Relaxed structures: R-3c Ga2O3(0001) on F-43m InP(111)A

3 cells of Ga2O3(0001) on 4 of InP(111)A, with [1-100] along [10-1]; the film is strained by −3.6% and −3.6% in the plane and +2.9% along its normal. The learned potential PET-MAD placed the film on the substrate, for up to three pairs of terminations. DFT then relaxed up to 6 Å on each side of the interface, with the rest of the substrate held and the rest of the film rigid, and the same atoms of each slab alone.

The interface (48 Ga, 28 In, 72 O and 28 P atoms), relaxed in r2SCAN+rVV10:
176
Lattice="8.3241 0 0 4.162 7.2089 0 0 0 56" pbc="T T F"
P 4.209 2.432 7.294
P 8.28 2.431 7.291
P 6.242 5.951 7.291
In 0.385 0.223 8.392
In 3.786 0.215 8.384
In 2.081 3.165 8.39
In 6.245 3.604 8.367
P 6.245 3.603 10.928
P 10.407 3.626 10.901
P 8.344 7.197 10.9
P 12.468 7.197 10.902
In 2.082 1.201 11.767
In 6.243 1.217 11.752
In 4.178 4.798 11.751
In 8.311 4.798 11.751
P 2.081 1.202 14.307
P 6.243 1.202 14.307
P 4.162 4.806 14.307
P 8.324 4.806 14.307
In 4.162 2.403 15.157
In 8.324 2.403 15.157
In 6.243 6.007 15.157
In 10.405 6.007 15.157
P 4.162 2.403 17.706
P 8.324 2.403 17.706
P 6.243 6.007 17.706
P 10.405 6.007 17.706
In 0 0 18.555
In 4.162 0 18.555
In 2.081 3.604 18.555
In 6.243 3.604 18.555
P 0 0 21.104
P 4.162 0 21.104
P 2.081 3.604 21.104
P 6.243 3.604 21.104
In 2.081 1.202 21.953
In 6.243 1.202 21.953
In 4.162 4.806 21.953
In 8.324 4.806 21.953
P 2.081 1.202 24.502
P 6.243 1.202 24.502
P 4.162 4.806 24.502
P 8.324 4.806 24.502
In 4.157 2.402 25.297
In 8.312 2.405 25.35
In 6.252 6.019 25.386
In 10.41 5.995 25.367
P 4.135 2.413 27.806
P 8.167 2.454 27.898
P 10.478 5.879 27.929
P 6.36 6.148 27.962
In 8.334 0.039 28.678
In 4.381 0.085 28.805
In 2.021 3.438 28.796
In 6.087 3.735 28.755
P 8.337 0.17 31.348
Ga 5.084 0.35 31.319
Ga 1.798 2.89 31.338
Ga 5.607 3.903 31.297
O 8.391 1.656 31.916
O 5.352 6.616 32.005
O 11.167 6.763 31.978
O 5.534 1.926 32.28
O 2.833 1.771 32.395
O 4.126 4.103 32.387
O 7.045 4.083 32.443
O 9.735 4.304 32.441
O 8.251 6.565 32.485
Ga 2.545 0.11 33.143
Ga 7.111 2.406 33.204
Ga 11.182 5.19 33.152
Ga 8.325 4.979 33.498
Ga 4.135 2.568 33.578
O 1.497 0.955 34.641
O 6.899 1.059 34.617
O 8.201 3.288 34.645
O 4.096 5.686 34.633
O 9.858 5.704 34.633
O 6.928 5.931 34.625
O 4.02 0.986 34.711
O 5.628 3.22 34.699
O 2.855 3.501 34.715
Ga 8.328 0.163 35.247
Ga 5.45 0.143 35.445
Ga 5.618 4.889 35.428
Ga 9.749 2.664 35.457
Ga 2.845 0.216 36.016
Ga 6.858 2.61 36.037
Ga 11.105 4.889 36.022
O 8.388 1.752 36.822
O 5.496 6.53 36.818
O 11.085 6.647 36.814
O 5.566 1.609 37.009
O 2.626 1.835 37.009
O 9.693 4.021 36.985
O 4.296 4.268 37.004
O 6.811 4.27 36.978
O 8.466 6.638 36.977
Ga 8.323 0.17 37.847
Ga 4.161 2.573 37.847
Ga 8.323 4.976 37.847
Ga 5.548 0.17 38.38
Ga 9.71 2.573 38.38
Ga 5.548 4.976 38.38
O 1.267 0.904 39.264
O 7.053 0.903 39.263
O 4.161 1.106 39.264
O 2.89 3.306 39.263
O 5.429 3.307 39.264
O 8.323 3.509 39.264
O 7.053 5.709 39.263
O 9.591 5.71 39.264
O 4.161 5.912 39.264
Ga 2.772 0.171 40.146
Ga 6.934 2.574 40.146
Ga 11.097 4.977 40.146
Ga 8.322 0.171 40.682
Ga 4.16 2.574 40.682
Ga 8.322 4.976 40.682
O 2.772 1.637 41.563
O 5.665 1.84 41.564
O 8.205 1.841 41.565
O 6.934 4.04 41.563
O 4.043 4.244 41.565
O 9.827 4.243 41.564
O 11.096 6.443 41.563
O 5.665 6.646 41.564
O 8.205 6.647 41.565
Ga 5.548 0.17 42.448
Ga 9.71 2.573 42.448
Ga 5.548 4.976 42.448
Ga 2.774 0.17 42.981
Ga 6.936 2.573 42.981
Ga 11.098 4.976 42.981
O 4.278 0.903 43.865
O 6.817 0.904 43.865
O 1.387 1.106 43.865
O 2.655 3.307 43.865
O 8.44 3.306 43.865
O 5.549 3.509 43.865
O 4.278 5.709 43.865
O 6.817 5.71 43.865
O 9.711 5.912 43.865
Ga 8.322 0.171 44.749
Ga 4.159 2.574 44.749
Ga 8.321 4.977 44.749
Ga 5.547 0.17 45.277
Ga 9.709 2.573 45.277
Ga 5.547 4.976 45.277
O 8.31 1.662 46.169
O 2.874 1.817 46.169
O 5.458 1.837 46.171
O 4.148 4.065 46.169
O 7.036 4.22 46.169
O 9.62 4.24 46.171
O 8.31 6.468 46.169
O 5.458 6.643 46.171
O 11.198 6.623 46.169
Ga 2.773 0.17 47.202
Ga 6.935 2.573 47.202
Ga 11.097 4.976 47.202
Ga 8.322 0.169 47.518
Ga 4.16 2.572 47.518
Ga 8.322 4.975 47.518
O 1.445 0.837 48.487
O 4.015 0.985 48.488
O 7.022 1.089 48.488
O 5.607 3.239 48.487
O 8.177 3.388 48.488
O 2.86 3.492 48.488
O 9.769 5.642 48.487
O 4.015 5.791 48.488
O 7.022 5.895 48.488
Ga 5.548 0.17 48.71
Ga 9.711 2.573 48.71
Ga 5.548 4.976 48.71

The strained slab of R-3c Ga2O3(0001) alone (48 Ga and 72 O atoms), relaxed in r2SCAN+rVV10:
120
Lattice="8.3241 0 0 4.162 7.2089 0 0 0 30.24" pbc="T T F"
Ga 5.54 0.177 6.858
Ga 9.703 2.58 6.858
Ga 5.54 4.983 6.858
O 8.226 1.661 7.05
O 2.913 1.762 7.051
O 5.482 1.916 7.051
O 4.064 4.064 7.05
O 7.075 4.165 7.051
O 9.645 4.319 7.051
O 8.226 6.467 7.05
O 11.237 6.567 7.051
O 5.483 6.722 7.051
Ga 2.766 0.177 8.025
Ga 6.928 2.58 8.025
Ga 11.09 4.983 8.025
Ga 8.315 0.177 8.337
Ga 4.153 2.58 8.337
Ga 8.316 4.983 8.337
O 1.466 0.916 9.366
O 4.056 0.934 9.366
O 6.939 1.085 9.366
O 5.628 3.318 9.366
O 8.217 3.337 9.366
O 2.777 3.489 9.366
O 4.056 5.74 9.366
O 9.79 5.721 9.366
O 6.939 5.891 9.366
Ga 5.541 0.177 10.271
Ga 9.703 2.58 10.271
Ga 5.541 4.983 10.271
Ga 2.766 0.177 10.785
Ga 6.928 2.58 10.785
Ga 11.09 4.983 10.785
O 5.545 1.646 11.672
O 2.649 1.842 11.672
O 8.429 1.85 11.672
O 9.707 4.049 11.672
O 6.811 4.245 11.672
O 4.267 4.253 11.672
O 5.545 6.452 11.672
O 10.973 6.648 11.672
O 8.429 6.656 11.672
Ga 8.316 0.177 12.551
Ga 4.154 2.58 12.551
Ga 8.316 4.983 12.551
Ga 5.541 0.177 13.084
Ga 9.703 2.58 13.084
Ga 5.541 4.983 13.084
O 1.26 0.911 13.968
O 7.046 0.91 13.967
O 4.154 1.113 13.967
O 2.884 3.313 13.967
O 5.423 3.314 13.968
O 8.316 3.517 13.967
O 7.046 5.716 13.967
O 9.585 5.717 13.968
O 4.154 5.919 13.967
Ga 2.765 0.178 14.85
Ga 6.927 2.581 14.85
Ga 11.09 4.984 14.85
Ga 8.315 0.178 15.386
Ga 4.153 2.581 15.386
Ga 8.315 4.984 15.386
O 2.765 1.645 16.267
O 5.658 1.847 16.268
O 8.198 1.848 16.269
O 6.927 4.047 16.267
O 4.036 4.251 16.269
O 9.82 4.25 16.268
O 11.089 6.45 16.267
O 5.658 6.653 16.268
O 8.198 6.654 16.269
Ga 5.541 0.177 17.152
Ga 9.703 2.58 17.152
Ga 5.541 4.983 17.152
Ga 2.767 0.177 17.685
Ga 6.929 2.58 17.685
Ga 11.091 4.983 17.685
O 4.271 0.91 18.569
O 6.81 0.911 18.569
O 1.38 1.113 18.569
O 2.648 3.314 18.569
O 8.433 3.313 18.569
O 5.542 3.517 18.569
O 4.271 5.716 18.569
O 6.81 5.717 18.569
O 9.704 5.919 18.569
Ga 8.315 0.178 19.453
Ga 4.152 2.581 19.453
Ga 8.315 4.984 19.453
Ga 5.54 0.177 19.981
Ga 9.702 2.58 19.981
Ga 5.54 4.983 19.981
O 8.303 1.669 20.873
O 2.867 1.824 20.873
O 5.452 1.844 20.875
O 4.141 4.072 20.873
O 7.029 4.227 20.873
O 9.614 4.247 20.875
O 8.303 6.475 20.873
O 11.191 6.63 20.873
O 5.452 6.65 20.875
Ga 2.766 0.177 21.906
Ga 6.928 2.58 21.906
Ga 11.09 4.983 21.906
Ga 8.316 0.176 22.222
Ga 4.154 2.579 22.222
Ga 8.316 4.982 22.222
O 1.438 0.844 23.191
O 4.008 0.992 23.191
O 7.015 1.096 23.192
O 5.6 3.247 23.191
O 8.17 3.395 23.191
O 2.853 3.499 23.192
O 9.762 5.649 23.191
O 4.008 5.798 23.191
O 7.015 5.902 23.192
Ga 5.542 0.177 23.414
Ga 9.704 2.58 23.414
Ga 5.542 4.983 23.414

The interface (48 Ga, 28 In, 72 O and 28 P atoms), relaxed in r2SCAN+rVV10:
176
Lattice="8.3241 0 0 4.162 7.2089 0 0 0 56" pbc="T T F"
In 2.091 1.188 7.597
P 10.403 6.006 8.675
P 4.054 2.339 8.891
P 8.445 2.329 8.883
P 6.247 6.134 8.895
In 6.249 3.601 9.408
In 10.407 3.769 9.818
In 8.472 7.128 9.823
In 12.339 7.119 9.819
P 6.243 3.603 12.102
P 2.084 3.61 12.348
P 4.159 7.205 12.347
P 8.328 7.207 12.348
In 2.081 1.202 13.116
In 6.243 1.202 13.116
In 4.162 4.806 13.116
In 8.324 4.806 13.116
P 2.081 1.202 15.665
P 6.243 1.202 15.665
P 4.162 4.806 15.665
P 8.324 4.806 15.665
In 4.162 2.403 16.514
In 8.324 2.403 16.514
In 6.243 6.007 16.514
In 10.405 6.007 16.514
P 4.162 2.403 19.063
P 8.324 2.403 19.063
P 6.243 6.007 19.063
P 10.405 6.007 19.063
In 0 0 19.913
In 4.162 0 19.913
In 2.081 3.604 19.913
In 6.243 3.604 19.913
P 0 0 22.461
P 4.162 0 22.461
P 2.081 3.604 22.461
P 6.243 3.604 22.461
In 2.081 1.202 23.311
In 6.243 1.202 23.311
In 4.162 4.806 23.311
In 8.324 4.806 23.311
P 2.07 1.16 25.848
P 6.286 1.22 25.848
P 4.145 4.831 25.847
P 8.342 4.813 25.906
In 4.159 2.4 26.525
In 8.361 2.394 26.776
In 6.223 5.98 26.775
In 10.42 6.052 26.773
P 4.149 2.399 29.148
P 8.418 2.147 29.311
P 5.973 6.035 29.311
P 10.6 6.232 29.315
In 6.453 3.602 29.846
In 8.226 7.002 29.842
In 10.274 3.799 29.851
Ga 12.461 7.189 31.053
Ga 4.143 2.389 31.457
O 4.111 0.648 31.991
O 1.432 0.717 32.028
O 6.938 0.878 32.034
O 5.663 3.231 31.995
O 2.65 3.284 31.993
O 4.049 5.561 32.033
O 8.239 3.128 32.111
O 9.774 5.566 32.106
O 6.893 5.674 32.112
Ga 8.303 4.79 32.788
Ga 1.339 2.288 32.95
Ga 5.625 0.011 32.953
Ga 5.456 4.86 32.956
Ga 6.933 2.329 33.286
Ga 2.795 4.835 33.286
Ga 6.854 7.205 33.282
O 5.529 1.466 34.321
O 2.649 1.642 34.318
O 9.661 3.941 34.302
O 4.242 4.048 34.322
O 6.885 4.036 34.307
O 8.36 6.392 34.303
O 8.403 1.666 34.407
O 5.548 6.265 34.408
O 10.955 6.438 34.407
Ga 4.139 2.385 35.221
Ga 12.463 7.192 35.235
Ga 8.301 4.789 35.398
Ga 1.363 2.361 35.753
Ga 5.506 4.802 35.755
Ga 9.71 7.203 35.755
O 4.14 0.91 36.637
O 2.86 3.122 36.636
O 5.416 3.125 36.638
O 1.253 0.716 36.676
O 7.029 0.721 36.677
O 8.329 3.314 36.691
O 7.01 5.502 36.692
O 9.565 5.551 36.691
O 4.136 5.72 36.677
Ga 6.914 2.385 37.547
Ga 11.076 4.788 37.547
Ga 6.914 7.191 37.547
Ga 4.139 2.385 38.08
Ga 8.302 4.788 38.08
Ga 12.464 7.191 38.08
O 2.752 1.449 38.964
O 5.644 1.652 38.964
O 8.183 1.651 38.964
O 6.914 3.852 38.964
O 4.021 4.054 38.964
O 9.806 4.055 38.964
O 11.077 6.255 38.964
O 5.644 6.458 38.964
O 8.183 6.457 38.964
Ga 9.688 2.385 39.847
Ga 5.526 4.788 39.847
Ga 9.688 7.191 39.847
Ga 6.913 2.385 40.382
Ga 11.075 4.788 40.382
Ga 6.913 7.191 40.382
O 4.256 0.716 41.264
O 6.796 0.715 41.266
O 1.363 0.918 41.264
O 2.634 3.118 41.266
O 8.418 3.119 41.264
O 5.525 3.321 41.264
O 4.256 5.521 41.264
O 6.796 5.521 41.266
O 9.688 5.724 41.264
Ga 4.139 2.385 42.149
Ga 8.301 4.788 42.149
Ga 12.463 7.191 42.149
Ga 9.689 2.385 42.682
Ga 5.527 4.788 42.682
Ga 9.689 7.191 42.682
O 8.302 1.449 43.566
O 2.869 1.652 43.566
O 5.408 1.651 43.566
O 4.14 3.852 43.566
O 7.031 4.055 43.566
O 9.57 4.054 43.566
O 8.302 6.255 43.566
O 5.408 6.457 43.566
O 11.193 6.458 43.566
Ga 6.913 2.385 44.45
Ga 11.075 4.788 44.45
Ga 6.913 7.191 44.45
Ga 4.138 2.385 44.977
Ga 8.3 4.788 44.977
Ga 12.462 7.191 44.977
O 1.465 0.739 45.87
O 4.05 0.718 45.871
O 6.901 0.893 45.869
O 5.627 3.142 45.87
O 8.212 3.121 45.871
O 2.739 3.296 45.869
O 4.05 5.524 45.871
O 9.789 5.545 45.87
O 6.901 5.699 45.869
Ga 9.688 2.386 46.903
Ga 5.526 4.789 46.903
Ga 9.688 7.192 46.903
Ga 6.914 2.387 47.218
Ga 11.076 4.79 47.218
Ga 6.914 7.192 47.218
O 5.613 1.466 48.189
O 2.606 1.571 48.188
O 8.36 1.719 48.187
O 9.775 3.869 48.189
O 6.768 3.974 48.188
O 4.198 4.122 48.187
O 5.613 6.272 48.189
O 10.93 6.377 48.188
O 8.36 6.525 48.187
Ga 4.14 2.386 48.41
Ga 8.302 4.789 48.41
Ga 12.464 7.192 48.41
